Relaxed structures from a DFT study of these cases:
- tetrakis(dimethylamido)hafnium adsorbed on a full inhibitor layer of benzotriazole (bound by benzotriazole + NH2* → C6H4N3* + NH3; 3.4 per nm²) on amorphous Si3N4 with 4.3 NH2 and 4.3 NH per nm²
- the reaction [C6H4N3]* + Hf(NMe2)4 → NMe2* + [C6H4N3]Hf(NMe2)3 (Hf(NMe2)4 = tetrakis(dimethylamido)hafnium) at a full inhibitor layer of benzotriazole (bound by benzotriazole + NH2* → C6H4N3* + NH3; 3.4 per nm²) on amorphous Si3N4 with 4.3 NH2 and 4.3 NH per nm²
- the reaction N-H* + Hf(NMe2)4 → N-Hf(NMe2)3* + HNMe2 (Hf(NMe2)4 = tetrakis(dimethylamido)hafnium) at a full inhibitor layer of benzotriazole (bound by benzotriazole + NH2* → C6H4N3* + NH3; 3.4 per nm²) on amorphous Si3N4 with 4.3 NH2 and 4.3 NH per nm²
- tetrakis(dimethylamido)hafnium adsorbed on a full inhibitor layer of benzotriazole (bound by benzotriazole + NH2* → C6H4N3* + NH3; 3.4 per nm²), less one molecule per cell, on amorphous Si3N4 with 4.3 NH2 and 4.3 NH per nm²
- the reaction N-H* + Hf(NMe2)4 → N-Hf(NMe2)3* + HNMe2 (Hf(NMe2)4 = tetrakis(dimethylamido)hafnium) at a full inhibitor layer of benzotriazole (bound by benzotriazole + NH2* → C6H4N3* + NH3; 3.4 per nm²), less one molecule per cell, on amorphous Si3N4 with 4.3 NH2 and 4.3 NH per nm²
- the reaction [C6H4N3]* + Hf(NMe2)4 → NMe2* + [C6H4N3]Hf(NMe2)3 (Hf(NMe2)4 = tetrakis(dimethylamido)hafnium) at a full inhibitor layer of benzotriazole (bound by benzotriazole + NH2* → C6H4N3* + NH3; 3.4 per nm²), less one molecule per cell, on amorphous Si3N4 with 4.3 NH2 and 4.3 NH per nm²

They can include metastable forms and reference structures, such as a clean host or a free molecule. Learned potentials proposed many of the starting structures, and made any amorphous part.

A slab (C32H60HfN58Si31), relaxed in r2SCAN+rVV10 with the first 39 atoms held:
182
Lattice="10.7284 0 0 0.5929 10.8538 0 0 0 32.5" pbc="T T F"
H 2.188 4.547 6
H 5.754 2.33 6.18
H 10.494 4.261 6.169
H 3.997 7.335 6.398
H 6.981 8.052 6.418
H 3.483 2.948 6.589
H 6.258 10.457 6.727
H 5.228 4.859 6.786
Si 1.007 4.577 6.898
H 1.956 8.568 7.009
H 10.335 1.802 7.179
N 3.734 6.919 7.282
Si 5.192 1.868 7.478
N 3.711 2.662 7.536
N 8.811 6.255 7.483
H 2.967 10.382 7.474
N 5.474 0.144 7.553
H 8.732 0.884 7.606
H 11.187 8.916 7.608
N 0.959 6.191 7.706
Si 7.428 7.49 7.714
N 8.138 0.096 7.828
Si 4.791 5.75 7.882
Si 2.231 7.385 7.867
N 10.335 8.554 8.019
N 1.193 3.546 8.275
Si 10.277 6.88 8.401
N 3.258 10.443 8.433
Si 10.619 2.415 8.501
N 6.178 6.616 8.522
Si 6.697 0.455 8.707
N 6.376 2.136 8.839
Si 2.889 3.427 8.774
Si 9.291 9.658 8.783
Si 8.696 4.95 8.914
N 7.897 8.588 8.904
N 9.094 3.269 8.985
N 3.942 4.813 9.137
N 2.371 7.853 9.543
Si 2.267 0.8 9.614
N 0.546 1.149 9.567
Si 3.48 9.261 9.635
Si 7.489 3.033 9.835
N 9.804 5.957 9.787
N 7.271 4.742 9.885
N 3.082 2.271 10.004
N 4.977 8.633 10.01
Si 6.63 8.925 10.033
Si 6.418 6.199 10.216
N 7.108 10.534 10.338
N 9.652 10.535 10.302
Si 3.939 5.086 10.83
N 3.428 10.567 10.802
Si 10.531 0.269 10.897
Si 1.966 7.073 11.105
N 7.026 7.598 11.098
N 5.007 6.292 11.236
N 2.306 5.337 11.266
N 7.753 2.454 11.456
Si 10.031 5.75 11.452
Si 8.439 10.323 11.493
Si 3.671 2.458 11.624
Si 4.698 7.945 11.632
N 0.975 9.679 11.588
N 4.655 3.801 11.652
N 10.523 4.115 11.836
N 11.111 7.052 11.755
N 3.033 8.011 12.129
N 4.751 1.259 12.195
Si 4.381 10.699 12.25
N 10.485 1.36 12.281
Si 9.413 2.775 12.327
Si 1.447 4.231 12.3
N 8.972 8.846 12.318
Si 10.65 8.58 12.422
Si 6.464 1.688 12.48
N 8.69 5.992 12.476
Si 7.965 7.495 12.484
N 2.219 2.705 12.578
H 4.948 4.094 12.596
N 5.27 9.278 12.594
Si 2.137 9.368 12.846
N 7.401 0.348 12.879
Si 1.285 1.379 13.193
H 8.559 5.346 13.253
N 2.944 10.84 13.304
H 5.729 9.233 13.508
H 7.918 10.691 13.75
N 8.953 3.28 13.876
N 1.474 5.085 13.908
N 0.844 8.851 13.86
N 6.226 2.491 14.096
N 7.306 7.551 14.191
N 5.684 3.678 14.311
N 2.56 5.742 14.295
H 9.643 3.859 14.354
H 8.569 2.599 14.516
N 0.407 5.192 14.697
H 0.89 8.276 14.686
N 6.917 8.689 14.783
N 0.85 1.758 14.894
N 7.551 6.533 15.017
N 6.395 1.715 15.171
N 10.427 1.382 15.446
C 2.175 6.351 15.435
N 1.663 2.507 15.649
C 5.477 3.704 15.642
C 0.825 5.993 15.695
H 4.616 5.638 16.036
H 3.855 7.609 16.037
C 6.887 8.388 16.091
C 5.922 2.471 16.183
C 7.294 7.034 16.237
C 2.849 7.273 16.26
C 4.928 4.698 16.457
C 10.459 1.967 16.655
C 0.965 2.663 16.788
C 10.867 6.493 16.814
H 9.846 6.202 17.018
H 6.222 10.202 17.076
C 6.555 9.18 17.204
C 2.155 7.76 17.342
H 8.527 1.518 17.532
C 7.4 6.441 17.509
C 5.815 2.206 17.56
H 7.691 5.403 17.621
C 0.821 7.366 17.624
C 9.47 2.036 17.651
C 4.82 4.422 17.797
C 1.251 3.412 17.942
H 6.156 1.27 17.986
H 2.191 3.943 18.04
H 2.631 8.473 18.004
C 5.255 3.188 18.344
C 6.683 8.587 18.436
H 4.405 5.172 18.461
H 11.072 7.781 18.504
C 7.104 7.238 18.586
H 2.944 0.637 18.674
C 9.757 2.797 18.759
H 9.692 9.553 18.762
C 0.272 3.468 18.905
H 3.915 9.799 19.05
H 10.908 10.786 19.134
H 6.456 9.158 19.328
H 5.139 3.019 19.409
H 9.02 2.888 19.548
C 3.857 10.805 19.473
H 2.459 5.871 19.59
H 7.174 6.827 19.587
C 10.153 10.135 19.574
H 4.291 0.246 19.755
H 0.442 4.052 19.802
H 4.634 7.109 19.93
H 9.361 10.776 19.996
H 9.411 7.643 20.419
H 2.103 2.083 20.542
C 2.177 6.221 20.595
H 1.089 6.316 20.605
N 10.745 9.285 20.582
N 2.967 10.843 20.614
C 4.245 7.388 20.921
N 2.801 7.482 20.923
C 2.393 1.293 21.248
H 4.7 8.348 21.19
C 9.786 8.367 21.16
H 2.457 5.433 21.312
Hf 1.904 9.262 21.338
H 3.396 1.542 21.631
H 4.607 6.637 21.641
H 8.911 8.897 21.569
H 10.235 7.799 21.984
H 1.7 1.325 22.093
H 10.825 10.773 23.217
N 1.716 9.443 23.361
H 3.257 8.112 23.864
C 0.717 10.29 23.977
C 2.515 8.751 24.349
H 0.578 0.228 24.592
H 10.776 9.714 24.634
H 1.898 8.11 24.998
H 3.051 9.453 25.005

A slab (C32H60HfN58Si31), relaxed in r2SCAN+rVV10 with the first 39 atoms held:
182
Lattice="10.7284 0 0 0.5929 10.8538 0 0 0 32.5" pbc="T T F"
H 2.188 4.547 6
H 5.754 2.33 6.18
H 10.494 4.261 6.169
H 3.997 7.335 6.398
H 6.981 8.052 6.418
H 3.483 2.948 6.589
H 6.258 10.457 6.727
H 5.228 4.859 6.786
Si 1.007 4.577 6.898
H 1.956 8.568 7.009
H 10.335 1.802 7.179
N 3.734 6.919 7.282
Si 5.192 1.868 7.478
N 3.711 2.662 7.536
N 8.811 6.255 7.483
H 2.967 10.382 7.474
N 5.474 0.144 7.553
H 8.732 0.884 7.606
H 11.187 8.916 7.608
N 0.959 6.191 7.706
Si 7.428 7.49 7.714
N 8.138 0.096 7.828
Si 4.791 5.75 7.882
Si 2.231 7.385 7.867
N 10.335 8.554 8.019
N 1.193 3.546 8.275
Si 10.277 6.88 8.401
N 3.258 10.443 8.433
Si 10.619 2.415 8.501
N 6.178 6.616 8.522
Si 6.697 0.455 8.707
N 6.376 2.136 8.839
Si 2.889 3.427 8.774
Si 9.291 9.658 8.783
Si 8.696 4.95 8.914
N 7.897 8.588 8.904
N 9.094 3.269 8.985
N 3.942 4.813 9.137
N 2.371 7.853 9.543
Si 2.269 0.801 9.613
N 0.548 1.145 9.56
Si 3.478 9.261 9.635
Si 7.488 3.034 9.843
N 9.8 5.959 9.784
N 7.269 4.742 9.884
N 3.08 2.275 10.01
N 4.975 8.637 10.012
Si 6.629 8.927 10.029
Si 6.418 6.2 10.216
N 7.107 10.534 10.338
N 9.65 10.53 10.3
Si 3.935 5.09 10.83
N 3.427 10.568 10.803
Si 10.531 0.263 10.889
Si 1.962 7.076 11.101
N 7.024 7.601 11.093
N 5.006 6.295 11.234
N 2.299 5.34 11.252
Si 10.023 5.753 11.447
N 7.745 2.471 11.478
Si 8.438 10.322 11.492
Si 3.661 2.463 11.635
Si 4.698 7.947 11.632
N 0.975 9.676 11.587
N 4.641 3.813 11.682
N 11.104 7.056 11.739
N 10.51 4.116 11.825
N 3.033 8.007 12.131
N 4.75 1.265 12.194
N 10.482 1.358 12.261
Si 9.416 2.773 12.333
Si 1.432 4.24 12.287
N 8.97 8.848 12.327
Si 4.378 10.706 12.251
Si 10.65 8.576 12.423
Si 6.459 1.694 12.51
N 8.677 5.992 12.466
Si 7.96 7.499 12.48
N 2.204 2.718 12.585
N 5.266 9.282 12.6
H 4.82 4.096 12.652
Si 2.136 9.369 12.846
N 7.403 0.348 12.875
Si 1.271 1.387 13.184
H 8.57 5.364 13.258
N 2.936 10.848 13.303
H 5.715 9.235 13.514
H 7.973 10.704 13.756
N 9.029 3.237 13.911
N 1.439 5.125 13.868
N 0.854 8.834 13.853
N 6.196 2.401 14.183
N 7.249 7.524 14.158
N 2.593 5.565 14.345
H 9.665 3.886 14.366
N 5.178 3.193 14.497
H 8.593 2.599 14.565
N 0.35 5.422 14.572
H 0.893 8.285 14.696
N 6.961 8.654 14.817
N 0.79 1.74 14.879
N 7.215 6.407 14.884
N 6.806 1.799 15.212
N 10.647 0.946 15.498
C 2.243 6.213 15.474
N 1.261 2.774 15.576
C 0.831 6.12 15.619
C 5.103 3.115 15.841
C 6.874 6.83 16.116
C 6.703 8.243 16.071
C 6.137 2.25 16.288
H 4.111 6.941 16.318
H 3.373 4.284 16.4
C 3.033 6.894 16.415
C 10.527 1.508 16.713
C 4.19 3.676 16.749
C 10.895 6.749 16.686
C 0.631 2.661 16.759
H 9.815 6.701 16.784
C 6.32 8.971 17.211
H 6.18 10.045 17.172
H 6.835 5.037 17.35
C 6.696 6.111 17.312
C 2.368 7.481 17.465
C 0.954 7.429 17.586
C 6.314 1.967 17.655
H 9.185 0.2 17.8
C 9.788 1.099 17.835
C 0.709 3.457 17.917
H 1.319 4.352 17.947
H 1.95 10.25 17.853
H 7.118 1.327 17.992
H 3.714 10.307 17.987
C 4.368 3.378 18.078
H 2.172 0.929 18.209
H 2.931 8.013 18.223
C 6.324 6.839 18.416
H 0.502 7.946 18.426
C 6.132 8.246 18.364
C 2.775 10.702 18.402
C 5.424 2.545 18.528
H 3.679 3.785 18.81
C 9.893 1.877 18.964
C 10.697 3.047 19
H 9.101 8.727 19.071
H 5.833 8.761 19.27
H 6.163 6.329 19.359
H 5.521 2.353 19.591
H 10.141 6.554 19.804
N 2.665 10.427 19.817
H 9.351 1.601 19.863
H 10.724 3.63 19.914
H 9.441 10.171 20.047
C 9.348 9.081 20.085
H 4.729 10.701 20.261
H 3.143 1.311 20.405
C 3.143 0.221 20.557
N 10.564 8.478 20.595
H 8.481 8.845 20.723
C 10.402 7.045 20.754
H 4.162 8.159 20.992
H 0.599 6.596 21.122
Hf 1.433 9.607 21.203
H 9.596 6.809 21.467
H 3.049 0.041 21.641
H 1.147 1.859 21.665
H 3.844 6.686 21.919
C 3.846 7.786 21.969
H 10.243 2.284 22.192
N 10.739 0.233 22.35
N 2.54 8.303 22.31
C 0.377 1.631 22.404
H 4.61 8.073 22.709
H 8.782 0.553 23.09
H 9.953 9.739 23.19
C 10.263 10.785 23.281
H 0.759 1.921 23.396
H 2.003 6.714 23.601
C 2.086 7.813 23.593
H 1.099 8.216 23.838
H 9.968 0.103 24.326
H 2.77 8.094 24.408

A slab (C32H60HfN58Si31), relaxed in r2SCAN+rVV10 with the first 39 atoms held:
182
Lattice="10.7284 0 0 0.5929 10.8538 0 0 0 32.5" pbc="T T F"
H 2.188 4.547 6
H 5.754 2.33 6.18
H 10.494 4.261 6.169
H 3.997 7.335 6.398
H 6.981 8.052 6.418
H 3.483 2.948 6.589
H 6.258 10.457 6.727
H 5.228 4.859 6.786
Si 1.007 4.577 6.898
H 1.956 8.568 7.009
H 10.335 1.802 7.179
N 3.734 6.919 7.282
Si 5.192 1.868 7.478
N 3.711 2.662 7.536
N 8.811 6.255 7.483
H 2.967 10.382 7.474
N 5.474 0.144 7.553
H 8.732 0.884 7.606
H 11.187 8.916 7.608
N 0.959 6.191 7.706
Si 7.428 7.49 7.714
N 8.138 0.096 7.828
Si 4.791 5.75 7.882
Si 2.231 7.385 7.867
N 10.335 8.554 8.019
N 1.193 3.546 8.275
Si 10.277 6.88 8.401
N 3.258 10.443 8.433
Si 10.619 2.415 8.501
N 6.178 6.616 8.522
Si 6.697 0.455 8.707
N 6.376 2.136 8.839
Si 2.889 3.427 8.774
Si 9.291 9.658 8.783
Si 8.696 4.95 8.914
N 7.897 8.588 8.904
N 9.094 3.269 8.985
N 3.942 4.813 9.137
N 2.371 7.853 9.543
Si 2.269 0.801 9.613
N 0.548 1.145 9.56
Si 3.478 9.262 9.636
Si 7.488 3.034 9.844
N 9.8 5.959 9.784
N 7.269 4.742 9.884
N 3.08 2.275 10.011
N 4.975 8.637 10.015
Si 6.63 8.926 10.03
Si 6.418 6.201 10.216
N 7.108 10.535 10.337
N 9.65 10.531 10.3
Si 3.935 5.09 10.83
N 3.427 10.569 10.804
Si 10.531 0.264 10.889
Si 1.962 7.076 11.1
N 7.025 7.6 11.093
N 5.006 6.295 11.234
N 2.3 5.339 11.252
Si 10.024 5.753 11.447
N 7.744 2.471 11.479
Si 8.438 10.322 11.492
Si 3.661 2.464 11.636
Si 4.696 7.946 11.633
N 0.976 9.677 11.588
N 4.642 3.814 11.682
N 11.105 7.056 11.739
N 10.511 4.117 11.827
N 3.031 8.006 12.132
N 4.75 1.265 12.195
N 10.481 1.358 12.262
Si 9.417 2.773 12.335
Si 1.433 4.242 12.289
N 8.971 8.848 12.325
Si 4.377 10.705 12.251
Si 10.651 8.577 12.422
Si 6.459 1.693 12.512
N 8.679 5.993 12.468
Si 7.961 7.499 12.48
N 2.205 2.719 12.587
N 5.266 9.281 12.602
H 4.821 4.096 12.652
Si 2.135 9.369 12.847
N 7.403 0.346 12.876
Si 1.272 1.387 13.184
H 8.571 5.366 13.261
N 2.935 10.849 13.304
H 5.707 9.234 13.519
H 7.969 10.697 13.754
N 9.032 3.235 13.913
N 1.444 5.129 13.87
N 0.853 8.832 13.854
N 6.198 2.398 14.183
N 7.253 7.53 14.159
N 2.598 5.576 14.34
H 9.67 3.882 14.369
N 5.179 3.189 14.499
H 8.596 2.597 14.567
N 0.358 5.413 14.584
H 0.895 8.275 14.691
N 6.982 8.663 14.82
N 0.795 1.738 14.879
N 7.209 6.413 14.883
N 6.814 1.804 15.213
N 10.656 0.94 15.498
C 2.252 6.217 15.473
N 1.273 2.765 15.582
C 0.841 6.111 15.629
C 5.112 3.119 15.843
C 6.88 6.838 16.117
C 6.725 8.253 16.074
C 6.151 2.26 16.29
H 4.119 6.96 16.305
H 3.381 4.286 16.407
C 3.042 6.902 16.411
C 10.548 1.49 16.719
C 10.908 6.728 16.707
C 0.654 2.641 16.77
C 4.203 3.683 16.754
H 9.831 6.669 16.814
C 6.36 8.984 17.218
H 6.234 10.061 17.182
H 6.825 5.045 17.349
C 6.699 6.12 17.313
C 2.382 7.477 17.469
C 0.969 7.41 17.603
C 6.34 1.988 17.657
H 9.208 0.176 17.804
C 9.815 1.073 17.844
C 0.74 3.427 17.934
H 2 10.25 17.9
H 7.151 1.357 17.994
H 1.347 4.324 17.967
H 3.763 10.323 18.036
C 4.392 3.395 18.084
H 2.21 0.941 18.23
H 2.948 8.011 18.224
C 6.345 6.851 18.42
H 0.52 7.916 18.45
C 6.171 8.261 18.371
C 2.82 10.718 18.443
C 5.455 2.569 18.533
H 3.706 3.806 18.817
C 9.93 1.839 18.979
C 10.736 3.009 19.019
H 9.151 8.702 19.115
H 5.885 8.78 19.28
H 6.185 6.341 19.364
H 5.563 2.387 19.596
H 9.394 1.555 19.878
H 10.77 3.584 19.937
H 10.224 6.547 19.891
N 2.711 10.469 19.863
C 9.4 9.078 20.12
H 9.483 10.166 20.059
H 4.771 10.769 20.299
H 3.173 1.37 20.426
C 3.182 0.283 20.593
N 10.623 8.494 20.636
C 10.47 7.065 20.831
H 8.538 8.846 20.766
H 0.664 6.631 21.221
H 4.285 8.295 21.156
Hf 1.476 9.646 21.244
H 9.657 6.843 21.538
H 3.094 0.117 21.679
H 1.176 1.89 21.717
H 3.984 6.814 22.074
C 3.931 7.912 22.115
H 10.257 2.313 22.193
N 0.02 0.265 22.376
C 0.384 1.662 22.433
N 2.585 8.368 22.38
H 4.639 8.237 22.894
H 8.776 0.584 23.073
H 9.95 9.775 23.206
C 10.256 10.822 23.288
H 0.734 1.957 23.435
C 2.085 7.861 23.64
H 2.057 6.761 23.651
H 1.067 8.214 23.828
H 9.939 0.158 24.336
H 2.706 8.179 24.49

A slab (C26H58HfN56Si31), relaxed in r2SCAN+rVV10 with the first 39 atoms held:
172
Lattice="10.7284 0 0 0.5929 10.8538 0 0 0 30" pbc="T T F"
H 2.188 4.547 6
H 5.754 2.33 6.18
H 10.494 4.261 6.169
H 3.997 7.335 6.398
H 6.981 8.052 6.418
H 3.483 2.948 6.589
H 6.258 10.457 6.727
H 5.228 4.859 6.786
Si 1.007 4.577 6.898
H 1.956 8.568 7.009
H 10.335 1.802 7.178
N 3.734 6.919 7.282
Si 5.192 1.868 7.478
N 3.711 2.662 7.536
N 8.811 6.255 7.483
H 2.967 10.382 7.474
N 5.474 0.144 7.553
H 8.732 0.884 7.606
H 11.187 8.916 7.608
N 0.959 6.191 7.706
Si 7.428 7.49 7.714
N 8.138 0.096 7.828
Si 4.791 5.75 7.882
Si 2.231 7.385 7.867
N 10.335 8.554 8.019
N 1.193 3.546 8.275
Si 10.277 6.88 8.401
N 3.258 10.443 8.433
Si 10.619 2.415 8.501
N 6.178 6.616 8.522
Si 6.697 0.455 8.707
N 6.376 2.136 8.839
Si 2.889 3.427 8.774
Si 9.291 9.658 8.783
Si 8.696 4.95 8.914
N 7.897 8.588 8.904
N 9.094 3.269 8.985
N 3.942 4.813 9.137
N 2.371 7.853 9.543
Si 2.262 0.798 9.615
N 0.538 1.138 9.564
Si 3.48 9.263 9.638
Si 7.503 3.024 9.844
N 9.808 5.953 9.785
N 7.271 4.736 9.887
N 3.076 2.267 10.002
N 4.976 8.644 10.035
Si 6.635 8.918 10.032
Si 6.416 6.191 10.21
N 7.095 10.53 10.342
N 9.638 10.518 10.321
Si 3.921 5.104 10.822
N 3.425 10.569 10.808
Si 10.527 0.253 10.897
Si 1.95 7.088 11.11
N 7.047 7.579 11.067
N 5.004 6.297 11.232
N 2.292 5.352 11.271
Si 10.035 5.748 11.448
N 7.806 2.447 11.457
Si 8.41 10.349 11.515
Si 3.679 2.453 11.619
N 4.641 3.806 11.6
Si 4.683 7.942 11.641
N 0.963 9.664 11.594
N 10.52 4.112 11.841
N 11.093 7.065 11.754
N 3.024 8.009 12.144
N 4.747 1.267 12.238
N 10.507 1.346 12.278
Si 9.43 2.752 12.313
Si 1.445 4.236 12.304
Si 4.387 10.703 12.256
Si 10.62 8.584 12.443
N 8.929 8.861 12.382
H 5.095 4.064 12.471
N 8.704 6 12.481
Si 7.937 7.488 12.477
Si 6.464 1.783 12.568
N 2.226 2.716 12.574
N 5.283 9.267 12.621
N 7.392 0.392 12.907
Si 2.122 9.368 12.855
Si 1.3 1.386 13.182
H 8.575 5.352 13.249
N 2.945 10.832 13.31
H 5.532 9.164 13.6
H 7.869 10.669 13.731
N 6.202 2.862 13.849
N 9.04 3.155 13.93
N 1.435 5.079 13.919
N 0.831 8.852 13.867
H 6.884 3.556 14.121
N 7.051 7.351 14.064
H 5.304 2.944 14.296
H 9.712 3.779 14.379
N 2.523 5.69 14.365
N 6.572 6.156 14.418
H 8.802 2.39 14.548
N 0.33 5.231 14.65
H 0.86 8.331 14.727
N 0.957 1.774 14.905
N 7.008 8.3 15.003
H 7.16 1.213 15.486
C 2.101 6.318 15.482
N 0.12 1.031 15.63
H 4.611 1.248 15.601
N 1.733 2.629 15.577
C 0.723 6.02 15.667
C 6.184 6.327 15.696
C 6.464 7.672 16.069
H 5.251 10.402 16.075
H 7.858 10.387 16.073
H 3.791 7.508 16.154
H 5.393 4.395 16.323
C 2.759 7.233 16.322
C 7.153 0.581 16.382
C 4.721 0.576 16.463
H 7.916 3.337 16.628
C 5.616 5.417 16.605
C 10.711 6.596 16.714
H 9.658 6.378 16.845
C 0.359 1.438 16.891
C 1.352 2.456 16.855
H 8.057 0.844 16.954
H 3.865 0.743 17.119
N 5.956 0.811 17.178
C 2.019 7.794 17.336
C 6.198 8.134 17.373
H 9.416 3.657 17.53
C 8.322 3.783 17.54
H 8.115 4.861 17.496
C 0.652 7.473 17.536
H 6.403 9.158 17.668
C 5.376 5.881 17.874
C 1.764 3.117 18.026
H 2.497 3.915 17.992
H 2.485 8.521 17.992
H 9.808 0.209 18.148
C 10.528 1.013 18.108
C 5.665 7.219 18.251
H 10.848 7.952 18.349
H 8.633 9.571 18.458
H 4.953 5.211 18.611
N 7.727 3.189 18.716
Hf 6.56 1.533 18.958
C 0.217 1.663 19.243
C 1.172 2.715 19.2
H 5.447 7.527 19.268
C 8.712 9.665 19.545
H 9.782 9.599 19.81
H 4.428 0.038 19.917
C 8.225 3.813 19.924
N 7.53 0.042 20.011
H 9.323 3.775 19.983
H 7.929 4.873 19.98
H 8.225 8.778 19.985
N 4.995 2.053 20.138
H 1.438 3.205 20.129
H 3.077 1.143 20.19
H 10.524 1.378 20.201
C 4.121 0.94 20.463
H 3.669 3.636 20.6
H 5.392 4.04 20.652
H 7.829 3.318 20.819
C 4.665 3.253 20.865
C 7.688 0.174 21.444
H 4.151 0.695 21.536
H 8.748 0.22 21.744
H 7.199 1.081 21.811
H 4.663 3.082 21.954
H 7.835 10.177 21.983

A slab (C26H58HfN56Si31), relaxed in r2SCAN+rVV10 with the first 39 atoms held:
172
Lattice="10.7284 0 0 0.5929 10.8538 0 0 0 30" pbc="T T F"
H 2.188 4.547 6
H 5.754 2.33 6.18
H 10.494 4.261 6.169
H 3.997 7.335 6.398
H 6.981 8.052 6.418
H 3.483 2.948 6.589
H 6.258 10.457 6.727
H 5.228 4.859 6.786
Si 1.007 4.577 6.898
H 1.956 8.568 7.009
H 10.335 1.802 7.178
N 3.734 6.919 7.282
Si 5.192 1.868 7.478
N 3.711 2.662 7.536
N 8.811 6.255 7.483
H 2.967 10.382 7.474
N 5.474 0.144 7.553
H 8.732 0.884 7.606
H 11.187 8.916 7.608
N 0.959 6.191 7.706
Si 7.428 7.49 7.714
N 8.138 0.096 7.828
Si 4.791 5.75 7.882
Si 2.231 7.385 7.867
N 10.335 8.554 8.019
N 1.193 3.546 8.275
Si 10.277 6.88 8.401
N 3.258 10.443 8.433
Si 10.619 2.415 8.501
N 6.178 6.616 8.522
Si 6.697 0.455 8.707
N 6.376 2.136 8.839
Si 2.889 3.427 8.774
Si 9.291 9.658 8.783
Si 8.696 4.95 8.914
N 7.897 8.588 8.904
N 9.094 3.269 8.985
N 3.942 4.813 9.137
N 2.371 7.853 9.543
Si 2.263 0.797 9.616
N 0.54 1.138 9.563
Si 3.482 9.262 9.636
Si 7.5 3.025 9.844
N 9.806 5.955 9.782
N 7.271 4.737 9.886
N 3.073 2.267 10.004
N 4.977 8.636 10.024
Si 6.634 8.923 10.033
Si 6.419 6.193 10.213
N 7.098 10.534 10.342
N 9.64 10.521 10.317
Si 3.927 5.098 10.823
N 3.427 10.566 10.809
Si 10.524 0.257 10.894
Si 1.954 7.08 11.103
N 7.039 7.59 11.082
N 5.01 6.29 11.242
N 2.293 5.344 11.258
Si 10.033 5.751 11.443
N 7.798 2.448 11.458
Si 8.415 10.355 11.514
Si 3.673 2.447 11.624
N 4.635 3.798 11.605
Si 4.691 7.941 11.637
N 0.965 9.675 11.607
N 11.097 7.062 11.746
N 10.52 4.116 11.831
N 3.028 7.999 12.14
N 4.744 1.265 12.248
N 10.493 1.352 12.27
Si 9.422 2.763 12.307
Si 1.443 4.229 12.289
Si 4.386 10.702 12.261
Si 10.632 8.58 12.439
N 8.947 8.867 12.367
H 5.083 4.037 12.486
N 8.692 5.995 12.462
Si 7.955 7.496 12.477
Si 6.462 1.782 12.576
N 2.216 2.705 12.579
N 5.275 9.268 12.611
N 7.389 0.389 12.909
Si 2.131 9.357 12.854
Si 1.283 1.375 13.181
H 8.603 5.392 13.273
N 2.937 10.831 13.313
H 5.63 9.183 13.563
H 7.877 10.673 13.741
N 6.198 2.878 13.842
N 9.03 3.2 13.913
N 1.479 5.064 13.902
N 0.851 8.816 13.872
N 7.203 7.416 14.146
H 6.914 3.512 14.168
H 5.349 2.865 14.383
H 9.696 3.828 14.361
N 2.643 5.479 14.378
H 8.785 2.445 14.541
N 0.403 5.331 14.64
H 0.913 8.206 14.673
N 7.201 6.243 14.783
N 0.833 1.755 14.886
N 6.894 8.48 14.897
N 10.538 1.164 15.505
C 2.315 6.085 15.536
H 4.742 0.016 15.619
N 1.52 2.652 15.595
H 3.672 1.429 15.675
C 0.905 5.991 15.703
C 6.869 6.555 16.046
C 6.664 7.96 16.119
C 4.032 0.57 16.255
H 4.185 6.853 16.333
H 3.768 10.771 16.444
C 3.113 6.77 16.466
H 6.54 1.422 16.633
C 10.536 1.741 16.721
C 0.882 2.672 16.778
H 5.45 2.815 16.774
C 10.991 6.569 16.811
H 9.917 6.491 16.943
H 6.928 4.67 17.126
C 6.742 5.735 17.182
C 5.766 1.883 17.267
C 6.295 8.575 17.327
H 6.12 9.644 17.393
N 4.648 0.988 17.496
C 2.468 7.344 17.536
C 1.062 7.239 17.708
H 8.84 0.874 17.767
C 9.655 1.585 17.806
C 1.106 3.462 17.918
H 1.92 4.175 17.953
H 6.253 2.162 18.215
H 3.048 7.906 18.259
C 6.388 6.357 18.355
C 6.16 7.757 18.423
H 0.609 7.708 18.574
H 1.639 0.731 18.721
H 1.652 9.92 18.724
H 7.806 10.504 18.811
C 9.876 2.383 18.904
C 0.224 3.309 18.96
H 4.586 3.85 18.969
H 6.28 5.77 19.258
H 5.878 8.199 19.373
C 2.11 10.695 19.354
Hf 4.262 0.754 19.475
H 9.215 2.306 19.76
H 3.206 4.514 19.846
H 0.344 3.912 19.852
C 4.088 3.86 19.942
N 3.387 10.282 19.908
C 7.808 10.5 19.902
H 0.795 0.112 20.139
H 8.022 0.311 20.247
H 8.074 9.48 20.222
N 5.929 0.051 20.417
N 3.725 2.527 20.359
H 2.855 8.288 20.395
H 4.764 4.348 20.664
C 3.271 9.199 20.852
H 4.25 8.947 21.264
H 2.056 3.152 21.498
C 2.973 2.55 21.595
H 2.606 9.462 21.691
C 5.923 0.081 21.867
H 2.668 1.539 21.884
H 4.951 0.41 22.25
H 6.683 0.769 22.267
H 6.716 9.94 22.294
H 3.554 2.978 22.427
